Relaxed structures: Pm-3m ZrRu(100) on Pa-3 MgTe2(100)

5 cells of ZrRu(100) on 1 of MgTe2(100), with [02-1] along [010]; the film is strained by −3.2% and −3.2% in the plane and +1.9% along its normal. The learned potential PET-MAD placed the film on the substrate, for up to three pairs of terminations. DFT then relaxed up to 6 Å on each side of the interface, with the rest of the substrate held and the rest of the film rigid, and the same atoms of each slab alone.

The interface (14 Mg, 20 Ru, 28 Te and 20 Zr atoms), relaxed in r2SCAN+rVV10:
82
Lattice="7.0431 0 0 0 7.0431 0 0 0 50.4" pbc="T T F"
Te 6.22 2.591 6.993
Te 4.353 6.107 6.997
Mg 3.66 3.488 8.069
Mg 6.907 7.017 8.073
Te 2.725 0.717 8.524
Te 0.804 4.244 8.523
Te 6.217 0.832 10.661
Te 4.345 4.352 10.657
Mg 3.476 0.029 11.344
Mg 0.043 3.551 11.342
Te 2.724 2.724 12.182
Te 0.797 6.246 12.182
Te 6.246 2.724 14.109
Te 4.319 6.246 14.109
Mg 0 0 14.906
Mg 3.522 3.522 14.906
Te 2.724 0.797 15.704
Te 0.797 4.319 15.704
Te 6.246 0.797 17.63
Te 4.319 4.319 17.63
Mg 3.522 0 18.428
Mg 0 3.522 18.428
Te 2.724 2.724 19.226
Te 0.797 6.246 19.226
Te 6.246 2.724 21.152
Te 4.319 6.246 21.152
Mg 0 0 21.949
Mg 3.522 3.522 21.949
Te 2.724 0.797 22.747
Te 0.797 4.319 22.747
Te 6.246 0.797 24.674
Te 4.319 4.319 24.674
Mg 3.427 0.004 25.332
Mg 0.065 3.559 25.428
Te 2.729 2.706 26.272
Te 0.772 6.269 26.352
Te 6.172 2.685 27.98
Mg 0.107 1.376 30.123
Te 2.893 2.725 30.191
Mg 5.696 4.098 30.193
Te 1.325 5.586 30.16
Te 4.457 6.896 30.161
Ru 2.242 0.567 31.721
Ru 3.531 4.869 31.746
Ru 4.884 1.957 31.885
Ru 0.893 3.473 31.879
Ru 6.414 6.248 31.872
Zr 0.077 1.315 33.422
Zr 5.701 4.131 33.434
Zr 2.888 2.72 33.477
Zr 1.5 5.534 33.474
Zr 4.274 6.955 33.471
Ru 6.41 6.246 35.149
Ru 2.183 0.614 35.175
Ru 5.015 2.022 35.158
Ru 0.762 3.425 35.158
Ru 3.594 4.833 35.175
Zr 0.067 1.317 36.804
Zr 2.888 2.724 36.822
Zr 5.709 4.132 36.806
Zr 1.479 5.541 36.823
Zr 4.298 6.95 36.822
Ru 2.184 0.611 38.493
Ru 5.001 2.02 38.493
Ru 0.775 3.428 38.493
Ru 3.592 4.837 38.493
Ru 6.41 6.245 38.493
Zr 0.073 1.317 40.145
Zr 2.891 2.726 40.145
Zr 5.708 4.135 40.145
Zr 1.482 5.543 40.145
Zr 4.299 6.952 40.145
Ru 2.182 0.61 41.853
Ru 5 2.018 41.853
Ru 0.774 3.427 41.853
Ru 3.591 4.835 41.853
Ru 6.408 6.244 41.853
Zr 0.069 1.316 43.501
Zr 2.886 2.724 43.501
Zr 5.703 4.133 43.501
Zr 1.477 5.541 43.501
Zr 4.295 6.95 43.501

The strained slab of Pm-3m ZrRu(100) alone (20 Ru and 20 Zr atoms), relaxed in r2SCAN+rVV10:
40
Lattice="7.0431 0 0 0 7.0431 0 0 0 25.6" pbc="T T F"
Ru 2.182 0.617 7.087
Ru 4.999 2.025 7.087
Ru 0.774 3.434 7.087
Ru 3.591 4.843 7.087
Ru 6.408 6.251 7.087
Zr 0.07 1.321 8.424
Zr 2.887 2.73 8.425
Zr 5.704 4.139 8.424
Zr 1.478 5.547 8.425
Zr 4.296 6.956 8.425
Ru 2.183 0.618 10.203
Ru 5 2.026 10.203
Ru 0.774 3.435 10.203
Ru 3.591 4.843 10.203
Ru 6.409 6.252 10.203
Zr 0.071 1.323 11.774
Zr 2.888 2.732 11.774
Zr 5.705 4.14 11.774
Zr 1.479 5.549 11.774
Zr 4.297 6.957 11.774
Ru 2.183 0.619 13.472
Ru 5 2.027 13.472
Ru 0.774 3.436 13.472
Ru 3.592 4.845 13.472
Ru 6.409 6.253 13.472
Zr 0.073 1.325 15.124
Zr 2.89 2.734 15.124
Zr 5.707 4.142 15.124
Zr 1.482 5.551 15.124
Zr 4.299 6.96 15.124
Ru 2.182 0.617 16.832
Ru 4.999 2.026 16.832
Ru 0.773 3.434 16.832
Ru 3.59 4.843 16.832
Ru 6.408 6.252 16.832
Zr 0.068 1.323 18.48
Zr 2.885 2.732 18.48
Zr 5.703 4.141 18.48
Zr 1.477 5.549 18.48
Zr 4.294 6.958 18.48

The interface (14 Mg, 20 Ru, 28 Te and 20 Zr atoms), relaxed in r2SCAN+rVV10:
82
Lattice="7.0431 0 0 0 7.0431 0 0 0 50.4" pbc="T T F"
Te 6.22 2.591 6.954
Te 4.353 6.107 6.957
Mg 3.66 3.488 8.03
Mg 6.907 7.017 8.034
Te 2.725 0.717 8.484
Te 0.804 4.244 8.483
Te 6.217 0.832 10.622
Te 4.345 4.352 10.618
Mg 3.476 0.029 11.304
Mg 0.043 3.551 11.303
Te 2.724 2.724 12.143
Te 0.797 6.246 12.143
Te 6.246 2.724 14.069
Te 4.319 6.246 14.069
Mg 0 0 14.867
Mg 3.522 3.522 14.867
Te 2.724 0.797 15.665
Te 0.797 4.319 15.665
Te 6.246 0.797 17.591
Te 4.319 4.319 17.591
Mg 3.522 0 18.389
Mg 0 3.522 18.389
Te 2.724 2.724 19.186
Te 0.797 6.246 19.186
Te 6.246 2.724 21.113
Te 4.319 6.246 21.113
Mg 0 0 21.91
Mg 3.522 3.522 21.91
Te 2.724 0.797 22.708
Te 0.797 4.319 22.708
Te 6.246 0.797 24.634
Te 4.319 4.319 24.634
Mg 0.047 3.443 25.274
Mg 3.571 7.015 25.274
Te 2.804 2.585 26.239
Te 1.07 5.952 26.35
Mg 3.878 3.186 28.738
Mg 6.878 6.485 28.714
Te 6.151 1.893 29.593
Te 4.53 5.524 30.013
Te 2.496 1.455 30.337
Te 1.091 4.761 30.419
Zr 4.755 0.98 32.239
Zr 0.451 2.43 32.271
Zr 3.2 3.731 32.297
Zr 6.086 5.191 32.462
Zr 1.939 6.652 32.486
Ru 6.814 0.274 34.048
Ru 5.388 3.088 34.035
Ru 2.587 1.7 34.093
Ru 1.177 4.495 34.121
Ru 3.982 5.925 34.092
Zr 4.692 0.991 35.693
Zr 0.47 2.388 35.704
Zr 3.293 3.804 35.709
Zr 6.103 5.209 35.739
Zr 1.875 6.619 35.752
Ru 6.808 0.286 37.383
Ru 2.589 1.692 37.388
Ru 5.402 3.095 37.38
Ru 1.178 4.504 37.393
Ru 3.998 5.917 37.389
Zr 4.702 0.986 39.079
Zr 0.476 2.394 39.079
Zr 3.293 3.803 39.079
Zr 6.11 5.212 39.079
Zr 1.884 6.62 39.079
Ru 6.812 0.278 40.667
Ru 2.586 1.686 40.667
Ru 5.403 3.095 40.667
Ru 1.178 4.503 40.667
Ru 3.995 5.912 40.667
Zr 4.7 0.979 42.428
Zr 0.474 2.387 42.428
Zr 3.291 3.796 42.428
Zr 6.108 5.205 42.428
Zr 1.883 6.613 42.428
Ru 6.811 0.273 43.761
Ru 2.586 1.682 43.761
Ru 5.403 3.09 43.761
Ru 1.177 4.499 43.761
Ru 3.994 5.908 43.761

The strained slab of Pm-3m ZrRu(100) alone (20 Ru and 20 Zr atoms), relaxed in r2SCAN+rVV10:
40
Lattice="7.0431 0 0 0 7.0431 0 0 0 25.6" pbc="T T F"
Zr 4.737 1.063 7.151
Zr 0.511 2.471 7.151
Zr 3.329 3.88 7.151
Zr 6.146 5.289 7.151
Zr 1.92 6.697 7.151
Ru 6.85 0.359 8.736
Ru 2.624 1.767 8.736
Ru 5.442 3.176 8.736
Ru 1.216 4.585 8.736
Ru 4.033 5.993 8.736
Zr 4.738 1.063 10.455
Zr 0.512 2.472 10.455
Zr 3.329 3.88 10.455
Zr 6.146 5.289 10.455
Zr 1.921 6.697 10.455
Ru 6.851 0.359 12.091
Ru 2.625 1.767 12.091
Ru 5.442 3.176 12.091
Ru 1.216 4.585 12.091
Ru 4.033 5.993 12.091
Zr 4.738 1.064 13.792
Zr 0.512 2.472 13.792
Zr 3.33 3.881 13.792
Zr 6.147 5.289 13.792
Zr 1.921 6.698 13.792
Ru 6.849 0.355 15.38
Ru 2.623 1.764 15.38
Ru 5.44 3.173 15.38
Ru 1.214 4.581 15.38
Ru 4.031 5.99 15.38
Zr 4.736 1.057 17.141
Zr 0.511 2.465 17.141
Zr 3.328 3.874 17.141
Zr 6.145 5.282 17.141
Zr 1.919 6.691 17.141
Ru 6.848 0.351 18.474
Ru 2.622 1.76 18.474
Ru 5.439 3.168 18.474
Ru 1.214 4.577 18.474
Ru 4.031 5.986 18.474
